Relaxed structures: Pm-3m CoGa(110) on Cmcm HfSi2(021)

8 cells of CoGa(110) on 3 of HfSi2(021), with [1-1-1] along [31-2]; the film is strained by +1.4% and −3.5% in the plane and +1.4% along its normal. The learned potential PET-MAD placed the film on the substrate, for up to three pairs of terminations. DFT then relaxed up to 6 Å on each side of the interface, with the rest of the substrate held and the rest of the film rigid, and the same atoms of each slab alone.

The interface (48 Co, 48 Ga, 24 Hf and 48 Si atoms), relaxed in r2SCAN+rVV10:
168
Lattice="5.4742 8.1304 0 -5.4742 8.1304 0 0 0 38.4" pbc="T T F"
Si -1.82 4.949 7.18
Si 1.829 4.949 7.18
Si 0.004 13.079 7.18
Si -3.647 9.311 7.617
Si 0.003 9.311 7.617
Si 3.652 9.311 7.617
Hf -3.647 6.688 8.289
Hf 0.002 6.688 8.289
Hf 3.652 6.688 8.289
Hf 0 3.204 8.459
Hf -1.825 11.334 8.459
Hf 1.825 11.334 8.459
Si 0.002 0.478 9.118
Si -1.823 8.608 9.118
Si 1.827 8.608 9.118
Si -1.824 5.131 9.503
Si 1.826 5.131 9.503
Si 0.001 13.262 9.503
Si -1.825 2.928 10.424
Si 1.825 2.928 10.424
Si 0 11.059 10.424
Si -3.649 7.724 10.845
Si 0 7.724 10.845
Si 3.65 7.724 10.845
Hf 0 5.036 11.493
Hf -1.825 13.166 11.493
Hf 1.825 13.166 11.493
Hf -0.001 1.483 11.765
Hf -1.826 9.614 11.765
Hf 1.824 9.614 11.765
Si -1.825 6.913 12.427
Si 1.825 6.913 12.427
Si 0 15.044 12.427
Si -1.825 3.543 12.775
Si 1.825 3.543 12.775
Si 0 11.674 12.775
Si -3.65 9.471 13.707
Si 0 9.471 13.707
Si 3.65 9.471 13.707
Si -3.65 6.107 14.086
Si 0 6.11 14.064
Si 3.649 6.099 14.063
Hf 0.002 3.417 14.724
Hf -1.825 11.534 14.719
Hf 1.822 11.558 14.739
Hf -1.821 7.986 15.023
Hf 1.826 7.991 14.997
Hf -0.012 16.116 15.009
Si -1.819 5.309 15.724
Si 1.828 5.298 15.657
Si -0.015 13.425 15.704
Si -3.659 10.014 16.011
Si 0.007 10.066 16.045
Si 3.633 10.08 16.02
Si -3.678 7.755 16.997
Si 0.046 7.844 16.968
Si 3.618 7.867 16.969
Si 0.046 4.461 17.318
Si -1.857 12.532 17.296
Si 1.824 12.685 17.296
Hf -0.018 1.716 17.893
Hf -1.858 9.755 17.931
Hf 1.841 9.933 17.981
Hf 1.865 6.314 18.253
Hf -1.746 6.369 18.314
Hf -0.116 14.434 18.291
Si 1.842 3.613 18.841
Si -1.626 3.662 18.891
Si -0.222 11.71 18.903
Si 0.133 8.285 19.235
Si -3.876 8.211 19.259
Si 3.592 8.323 19.264
Co 1.81 12.474 19.529
Co 1.865 8.409 20.696
Co 5.25 8.351 20.682
Ga 3.504 6.358 20.789
Ga -1.99 10.578 20.818
Ga 0.72 2.386 20.866
Co -0.836 4.339 20.926
Co 2.041 4.444 20.938
Ga 0.566 6.32 20.852
Ga 3.389 10.393 20.95
Ga 0.794 10.54 20.974
Co -0.586 12.542 20.963
Ga 0.909 14.372 20.955
Ga -2.088 6.332 21.091
Co -3.184 8.506 21.236
Co -0.762 8.469 21.167
Ga 3.478 8.384 22.83
Co -0.675 2.324 22.949
Ga 0.688 4.357 22.938
Co 2.097 6.394 22.915
Ga -2.005 12.506 22.936
Co -0.624 14.528 22.941
Ga -2.076 4.341 22.963
Co -0.647 6.367 23.038
Ga -4.763 8.448 22.976
Ga 0.747 8.402 22.971
Co -3.38 10.505 22.978
Co -0.624 10.488 22.992
Ga 0.778 12.485 22.954
Co -3.39 6.432 23.111
Co 2.108 10.382 23.052
Ga -1.982 8.449 23.184
Ga 0.716 2.341 24.991
Co -0.639 4.363 25.021
Co 2.095 4.365 25
Ga -2.004 6.391 25.049
Ga 0.746 6.387 25.003
Ga 3.463 6.392 24.974
Co 2.111 8.404 25.008
Co 4.815 8.43 24.985
Ga -2.011 10.479 25.014
Ga 0.729 10.459 25.02
Ga 3.47 10.456 25.015
Co -0.648 12.495 25.011
Co 2.089 12.495 25.024
Ga 0.7 14.531 25.029
Co -0.609 8.43 25.069
Co -3.405 8.451 25.072
Co -0.642 2.332 27.036
Co -3.379 6.397 27.036
Co -0.642 6.397 27.036
Co 2.095 6.397 27.036
Co -3.379 10.463 27.036
Co -0.642 10.463 27.036
Co 2.095 10.463 27.036
Co -0.642 14.528 27.036
Ga -2.012 4.365 27.058
Ga 0.726 4.365 27.058
Ga -4.749 8.43 27.058
Ga -2.012 8.43 27.058
Ga 0.726 8.43 27.058
Ga 3.463 8.43 27.058
Ga -2.012 12.495 27.058
Ga 0.726 12.495 27.058
Co -0.643 4.362 29.042
Co 2.094 4.362 29.042
Co -3.381 8.428 29.042
Co -0.643 8.428 29.042
Co 2.094 8.428 29.042
Co 4.831 8.428 29.042
Co -0.643 12.493 29.042
Co 2.094 12.493 29.042
Ga 0.725 2.331 29.069
Ga -2.012 6.396 29.069
Ga 0.725 6.396 29.069
Ga 3.462 6.396 29.069
Ga -2.012 10.461 29.069
Ga 0.725 10.461 29.069
Ga 3.462 10.461 29.069
Ga 0.725 14.526 29.069
Co -0.643 2.333 30.981
Co -3.38 6.398 30.981
Co -0.643 6.398 30.981
Co 2.094 6.398 30.981
Co -3.38 10.463 30.981
Co -0.643 10.463 30.981
Co 2.094 10.463 30.981
Co -0.643 14.529 30.981
Ga -2.013 4.366 31.27
Ga 0.724 4.366 31.27
Ga -4.75 8.432 31.27
Ga -2.013 8.432 31.27
Ga 0.724 8.432 31.27
Ga 3.461 8.432 31.27
Ga -2.013 12.497 31.27
Ga 0.724 12.497 31.27

The strained slab of Pm-3m CoGa(110) alone (48 Co and 48 Ga atoms), relaxed in r2SCAN+rVV10:
96
Lattice="5.4742 8.1304 0 -5.4742 8.1304 0 0 0 24" pbc="T T F"
Ga 0.716 2.329 6.733
Ga -2.021 6.394 6.733
Ga 0.716 6.393 6.733
Ga 3.453 6.394 6.733
Ga -2.021 10.459 6.733
Ga 0.716 10.459 6.733
Ga 3.453 10.459 6.733
Ga 0.716 14.524 6.733
Co -0.653 4.361 7.031
Co 2.085 4.361 7.031
Co -3.39 8.426 7.031
Co -0.652 8.426 7.031
Co 2.084 8.426 7.031
Co 4.822 8.426 7.031
Co -0.652 12.492 7.031
Co 2.085 12.491 7.031
Ga -2.021 4.36 8.949
Ga 0.716 4.36 8.948
Ga -4.758 8.425 8.949
Ga -2.021 8.425 8.948
Ga 0.716 8.425 8.949
Ga 3.453 8.425 8.948
Ga -2.021 12.49 8.948
Ga 0.716 12.49 8.948
Co -0.652 2.327 8.981
Co -3.389 6.393 8.981
Co -0.652 6.393 8.981
Co 2.085 6.392 8.981
Co -3.389 10.458 8.981
Co -0.652 10.458 8.981
Co 2.085 10.458 8.981
Co -0.652 14.523 8.981
Ga 0.716 2.328 10.97
Co -0.652 4.361 10.996
Co 2.085 4.361 10.996
Ga -2.021 6.393 10.97
Ga 0.716 6.393 10.97
Ga 3.454 6.393 10.97
Co -3.389 8.426 10.996
Co -0.652 8.426 10.996
Co 2.085 8.426 10.996
Co 4.822 8.426 10.996
Ga -2.021 10.458 10.97
Ga 0.716 10.458 10.97
Ga 3.454 10.458 10.97
Co -0.652 12.491 10.996
Co 2.085 12.491 10.996
Ga 0.716 14.524 10.97
Co -0.651 2.328 12.998
Ga -2.021 4.361 13.021
Ga 0.716 4.361 13.021
Co -3.389 6.393 12.998
Co -0.651 6.393 12.998
Co 2.086 6.393 12.998
Ga -4.758 8.426 13.021
Ga -2.021 8.426 13.021
Ga 0.716 8.426 13.021
Ga 3.453 8.426 13.021
Co -3.389 10.458 12.998
Co -0.651 10.458 12.998
Co 2.086 10.458 12.998
Ga -2.021 12.491 13.021
Ga 0.716 12.491 13.021
Co -0.651 14.524 12.998
Ga 0.716 2.326 15.031
Co -0.653 4.358 15.005
Co 2.084 4.358 15.005
Ga -2.022 6.391 15.031
Ga 0.716 6.391 15.031
Ga 3.453 6.391 15.031
Co -3.39 8.423 15.005
Co -0.653 8.423 15.005
Co 2.084 8.423 15.005
Co 4.821 8.423 15.005
Ga -2.022 10.457 15.031
Ga 0.716 10.457 15.031
Ga 3.453 10.457 15.031
Co -0.653 12.488 15.005
Co 2.084 12.488 15.005
Ga 0.716 14.522 15.031
Co -0.653 2.329 16.944
Co -3.39 6.394 16.944
Co -0.653 6.394 16.944
Co 2.084 6.394 16.944
Co -3.39 10.459 16.944
Co -0.653 10.459 16.944
Co 2.084 10.459 16.944
Co -0.653 14.524 16.944
Ga -2.023 4.362 17.233
Ga 0.714 4.362 17.233
Ga -4.76 8.427 17.233
Ga -2.023 8.427 17.233
Ga 0.714 8.427 17.233
Ga 3.452 8.427 17.233
Ga -2.023 12.492 17.233
Ga 0.714 12.492 17.233
